Relaxed structures: R-3m KNdS2(10-14) on P4mm BaTiO3(110)

2 cells of KNdS2(10-14) on 3 of BaTiO3(110), with [1-210] along [001]; the film is strained by −3.2% and −3.5% in the plane and +1.9% along its normal. The learned potential PET-MAD placed the film on the substrate, for up to three pairs of terminations. DFT then relaxed up to 6 Å on each side of the interface, with the rest of the substrate held and the rest of the film rigid, and the same atoms of each slab alone.

The interface (21 Ba, 12 K, 12 Nd, 63 O, 24 S and 21 Ti atoms), relaxed in r2SCAN+rVV10:
153
Lattice="4.0379 0 0 0 16.8694 0 0 0 51.2" pbc="T T F"
O 1.973 1.396 6.872
O 1.973 7.019 6.872
O 1.973 12.642 6.872
Ba 4.036 5.618 7.893
Ba 4.036 11.241 7.893
Ba 4.036 16.864 7.893
Ti 2.059 2.592 8.136
O 3.964 2.929 8.055
Ti 2.059 8.215 8.136
O 3.964 8.552 8.055
Ti 2.059 13.838 8.136
O 3.964 14.175 8.055
O 1.956 4.353 9.379
O 1.956 9.976 9.379
O 1.956 15.599 9.379
O 1.985 1.456 9.542
O 1.985 7.079 9.542
O 1.985 12.703 9.542
Ti 2.103 5.542 10.849
O 3.947 5.612 10.846
Ti 2.103 11.165 10.849
O 3.947 11.236 10.846
Ti 2.103 16.788 10.849
O 3.947 16.859 10.846
Ba 0.016 2.79 10.892
Ba 0.016 8.413 10.892
Ba 0.016 14.036 10.892
O 1.974 1.406 12.274
O 1.974 4.217 12.274
O 1.974 7.029 12.274
O 1.974 9.841 12.274
O 1.974 12.652 12.274
O 1.974 15.464 12.274
Ba 0.013 0 13.68
Ti 2.087 2.812 13.68
O 3.953 2.812 13.68
Ba 0.013 5.623 13.68
Ti 2.087 8.435 13.68
O 3.953 8.435 13.68
Ba 0.013 11.246 13.68
Ti 2.087 14.058 13.68
O 3.953 14.058 13.68
O 1.974 1.406 15.086
O 1.974 4.217 15.086
O 1.974 7.029 15.086
O 1.974 9.841 15.086
O 1.974 12.652 15.086
O 1.974 15.464 15.086
Ti 2.087 0 16.492
O 3.953 0 16.492
Ba 0.013 2.812 16.492
Ti 2.087 5.623 16.492
O 3.953 5.623 16.492
Ba 0.013 8.435 16.492
Ti 2.087 11.246 16.492
O 3.953 11.246 16.492
Ba 0.013 14.058 16.492
O 1.974 1.406 17.897
O 1.974 4.217 17.897
O 1.974 7.029 17.897
O 1.974 9.841 17.897
O 1.974 12.652 17.897
O 1.974 15.464 17.897
Ba 0.013 0 19.303
Ti 2.087 2.812 19.303
O 3.953 2.812 19.303
Ba 0.013 5.623 19.303
Ti 2.087 8.435 19.303
O 3.953 8.435 19.303
Ba 0.013 11.246 19.303
Ti 2.087 14.058 19.303
O 3.953 14.058 19.303
O 1.966 1.456 20.701
O 1.972 7.074 20.697
O 1.974 9.864 20.731
O 1.966 12.693 20.668
O 1.982 15.502 20.736
O 1.973 4.233 20.776
Ba 0.015 8.438 22.018
O 3.949 0.054 22.123
Ba 0.015 2.839 22.144
Ti 2.114 11.248 22.109
O 3.934 11.278 22.089
Ba 0.012 14.078 22.082
Ti 2.103 16.834 22.116
Ti 2.101 5.55 22.196
O 3.933 5.643 22.163
O 1.978 12.769 23.372
O 1.997 1.52 23.498
O 1.953 7.077 23.494
O 1.93 10.091 23.625
O 1.962 15.651 23.589
O 1.94 4.398 23.705
Ti 2.085 8.459 24.654
O 3.944 8.606 24.688
Ti 2.072 13.894 24.789
O 3.962 14.128 24.771
Ti 2.083 2.643 24.911
O 3.93 2.989 25.006
Ba 4.031 16.846 25.045
Ba 0.015 5.88 25.278
Ba 4.031 11.299 25.291
O 1.983 12.69 26.063
O 1.961 1.388 26.204
O 1.913 7.7 26.252
S 3.967 15.419 27.9
Nd 1.952 0.41 28.474
S 3.957 6.485 28.506
Nd 1.937 8.381 28.494
S 3.959 10.444 28.546
K 1.946 13.005 28.594
S 3.968 2.261 28.882
K 1.944 4.383 28.898
S 1.945 0.125 31.352
S 1.942 8.579 31.393
Nd 3.961 10.49 31.549
K 3.963 14.751 31.599
Nd 3.964 2.046 31.666
K 3.962 6.305 31.709
S 1.942 12.447 31.8
S 1.944 4.003 31.91
S 3.963 1.978 34.484
S 3.963 10.413 34.484
Nd 1.942 3.976 34.694
K 1.942 8.194 34.693
Nd 1.942 12.411 34.694
K 1.942 16.629 34.693
S 3.959 5.978 34.906
S 3.959 14.412 34.906
S 1.944 3.901 37.554
S 1.944 12.336 37.554
K 3.961 1.683 37.763
Nd 3.961 5.899 37.764
K 3.961 10.118 37.763
Nd 3.961 14.334 37.764
S 1.94 7.901 37.976
S 1.94 16.335 37.976
S 3.963 5.953 40.696
S 3.963 14.387 40.696
K 1.944 3.724 40.906
Nd 1.943 7.905 40.903
K 1.944 12.158 40.906
Nd 1.943 16.34 40.903
S 3.96 1.472 41.043
S 3.96 9.907 41.043
S 1.947 8.023 43.797
S 1.947 16.457 43.797
Nd 3.962 1.599 43.868
Nd 3.962 10.034 43.868
K 3.966 5.729 44.107
K 3.966 14.164 44.107
S 1.944 3.447 44.172
S 1.944 11.882 44.172

The strained slab of R-3m KNdS2(10-14) alone (12 K, 12 Nd and 24 S atoms), relaxed in r2SCAN+rVV10:
48
Lattice="4.0379 0 0 0 16.8694 0 0 0 30.24" pbc="T T F"
K 1.94 4.414 7.262
S 3.959 6.739 7.27
K 1.94 12.848 7.262
S 3.959 15.174 7.271
Nd 1.94 0.12 7.652
S 3.959 2.099 7.652
Nd 1.94 8.555 7.651
S 3.959 10.534 7.652
S 1.94 0.236 10.394
S 1.94 8.67 10.393
Nd 3.959 2.213 10.508
K 3.959 6.378 10.51
Nd 3.959 10.647 10.508
K 3.959 14.813 10.512
S 1.94 4.127 10.719
S 1.94 12.561 10.719
S 3.961 2.143 13.379
S 3.961 10.577 13.379
Nd 1.94 4.141 13.588
K 1.94 8.359 13.588
Nd 1.94 12.576 13.588
K 1.94 16.794 13.588
S 3.958 6.142 13.801
S 3.958 14.577 13.801
S 1.942 4.066 16.449
S 1.942 12.501 16.449
K 3.959 1.848 16.658
Nd 3.959 6.064 16.659
K 3.959 10.282 16.658
Nd 3.959 14.499 16.659
S 1.939 8.066 16.871
S 1.939 16.5 16.871
S 3.961 6.117 19.591
S 3.961 14.552 19.591
K 1.943 3.888 19.801
Nd 1.941 8.07 19.798
K 1.943 12.323 19.801
Nd 1.941 16.505 19.798
S 3.958 1.637 19.938
S 3.958 10.072 19.938
S 1.945 8.187 22.692
S 1.945 16.622 22.692
Nd 3.96 1.764 22.763
Nd 3.96 10.199 22.763
K 3.965 5.894 23.002
K 3.965 14.328 23.002
S 1.943 3.612 23.067
S 1.943 12.046 23.067
